Relaxed structures from a DFT study of interstitial N next to interstitial O in SiC (P63mc); 4H polytype

They can include metastable forms, forms that only their symmetry keeps from distorting, and reference structures, such as a clean host or a free molecule. Many lattices were held, and may come from another functional. Learned potentials proposed many of the starting structures, and made any amorphous part.

A supercell with the defect (80 C, 1 N, 1 O and 80 Si atoms, charge +2, net moment 1 μB), relaxed in HSE06:
162
Lattice="-6.1558 10.6622 0 7.6948 -2.6655 -10.0772 -12.3116 -5.3311 0" pbc="T T T"
Si -0.007 0.032 -10.075
Si 3.071 0.026 -10.075
Si -0.012 -5.317 -10.04
Si 1.523 -2.594 -10.015
Si 4.631 -2.606 -10.023
Si -4.646 2.68 -10.037
Si -1.516 2.688 -10.033
Si 0.014 5.344 -10.027
Si -3.079 5.505 -9.851
C -3.065 -5.356 -8.228
C -6.165 -5.343 -8.222
C -7.713 -2.652 -8.221
C -4.612 -2.673 -8.202
C -1.52 -2.654 -8.219
C 4.612 -2.647 -8.154
C -9.232 -0.001 -8.19
C -6.149 0.001 -8.198
C -3.077 0.009 -8.197
C -0.013 0.021 -8.186
C 3.063 0.02 -8.19
C -10.772 2.659 -8.195
C -7.684 2.65 -8.205
C -4.609 2.678 -8.166
C -1.552 2.686 -8.164
C 1.529 2.677 -8.186
C -6.152 5.334 -8.169
C 0.004 5.332 -8.154
C 1.535 -2.628 -8.14
C -3.08 5.392 -8.042
Si -3.037 -3.578 -7.651
Si -4.618 -6.227 -7.605
Si -6.195 -3.569 -7.65
Si -7.694 -0.887 -7.57
Si -4.613 -0.881 -7.592
Si -1.542 -0.884 -7.565
Si 4.592 -0.88 -7.58
Si -9.23 1.772 -7.567
Si -6.153 1.768 -7.553
Si 3.071 1.791 -7.562
Si -7.677 4.418 -7.59
Si -0.002 -3.543 -7.545
Si 1.525 -0.857 -7.538
Si -3.079 1.775 -7.539
Si -0.004 1.789 -7.545
Si 1.544 4.445 -7.543
Si -4.624 4.453 -7.513
Si -1.534 4.46 -7.508
Si -0.002 7.115 -7.545
Si -3.085 7.164 -7.479
C -6.207 -3.6 -5.782
C -3.027 -3.607 -5.783
C -7.75 -6.25 -5.706
C -9.231 -3.55 -5.659
C -10.77 -0.892 -5.652
C -7.689 -0.898 -5.668
C -4.613 -0.927 -5.664
C -1.547 -0.895 -5.665
C -6.141 1.742 -5.658
C -12.32 1.772 -5.655
C -9.229 1.765 -5.67
C -0.005 1.778 -5.654
C -10.775 4.427 -5.702
C -7.647 4.391 -5.714
C 1.522 -0.877 -5.649
C -3.082 1.758 -5.645
C -4.62 4.43 -5.634
C -1.541 4.438 -5.631
C -6.167 7.106 -5.648
C -3.096 7.117 -5.613
Si -4.615 -2.751 -5.424
Si -6.224 -5.389 -5.181
Si -9.167 5.265 -5.183
Si -7.683 -2.667 -5.058
Si -1.554 -2.666 -5.052
Si -10.771 2.644 -5.054
Si -7.679 2.632 -5.051
Si -10.772 -2.667 -5.037
Si -12.309 -0.006 -5.029
Si -9.229 -0.01 -5.04
Si -6.156 -0.03 -5.032
Si -3.073 -0.02 -5.026
Si -0.01 0.003 -5.033
Si 3.062 0.003 -5.043
Si -4.617 2.652 -5.024
Si -1.541 2.66 -5.025
Si -6.152 5.324 -5.038
Si -3.083 5.329 -5.02
Si -4.633 8.008 -5.022
Si -1.553 7.984 -5.031
O -4.613 -3.246 -3.791
C -12.414 5.19 -3.285
C -9.131 5.192 -3.287
C -9.23 -5.337 -3.153
C -10.77 2.639 -3.161
C -7.671 2.633 -3.161
C -6.17 5.332 -3.15
C -10.764 -2.677 -3.15
C -7.641 -2.675 -3.144
C -12.311 -0.009 -3.145
C -9.219 -0.014 -3.149
C -6.142 -0.002 -3.131
C -3.083 0.01 -3.127
C -0.012 -0.006 -3.145
C -13.875 2.629 -3.147
C -4.619 2.663 -3.139
C -1.538 2.667 -3.142
C -3.091 5.322 -3.139
Si -10.773 5.821 -3.1
C -7.751 7.994 -3.139
C -4.637 7.998 -3.141
Si -10.772 -4.454 -2.526
Si -7.689 -4.457 -2.531
C -4.617 -2.611 -2.512
Si -12.305 -1.78 -2.523
Si -9.226 -1.79 -2.524
Si -13.861 0.866 -2.52
Si -10.768 0.866 -2.524
Si -7.688 0.888 -2.515
Si -4.616 0.905 -2.489
Si -1.53 0.906 -2.511
Si -15.399 3.545 -2.521
Si -12.34 3.477 -2.538
Si -9.205 3.481 -2.542
Si -6.154 3.555 -2.518
Si -3.081 3.554 -2.516
Si -7.705 6.213 -2.525
Si -4.627 6.219 -2.52
Si -6.165 8.882 -2.512
Si -6.256 -1.673 -2.351
Si -2.975 -1.668 -2.348
N -10.771 6.836 -1.758
C -10.765 -4.451 -0.636
C -12.304 -1.772 -0.632
C -9.225 -1.773 -0.631
C -13.847 0.897 -0.628
C -10.767 0.901 -0.631
C -7.699 0.926 -0.623
C -4.617 0.909 -0.595
C -1.53 0.903 -0.622
C -15.388 3.553 -0.63
C -12.3 3.588 -0.64
C -9.248 3.598 -0.642
C -6.164 3.572 -0.625
C -3.079 3.565 -0.627
C -13.833 6.235 -0.633
C -7.715 6.241 -0.627
C -4.63 6.229 -0.632
C -6.161 8.886 -0.618
C -6.187 -1.701 -0.495
C -9.201 8.952 -0.494
C -10.775 6.439 -0.427
Si -10.769 -2.676 -0.03
Si -12.309 0.005 -0.022
Si -9.225 0.013 -0.019
Si 0.003 0 -0.006
Si -13.851 2.672 -0.011
Si -10.772 2.678 -0.012
Si -1.537 2.674 -0.024
Si -15.386 5.323 -0.014
Si -6.162 5.342 0
Si -3.09 5.344 -0.022
Si -4.619 7.998 -0.003
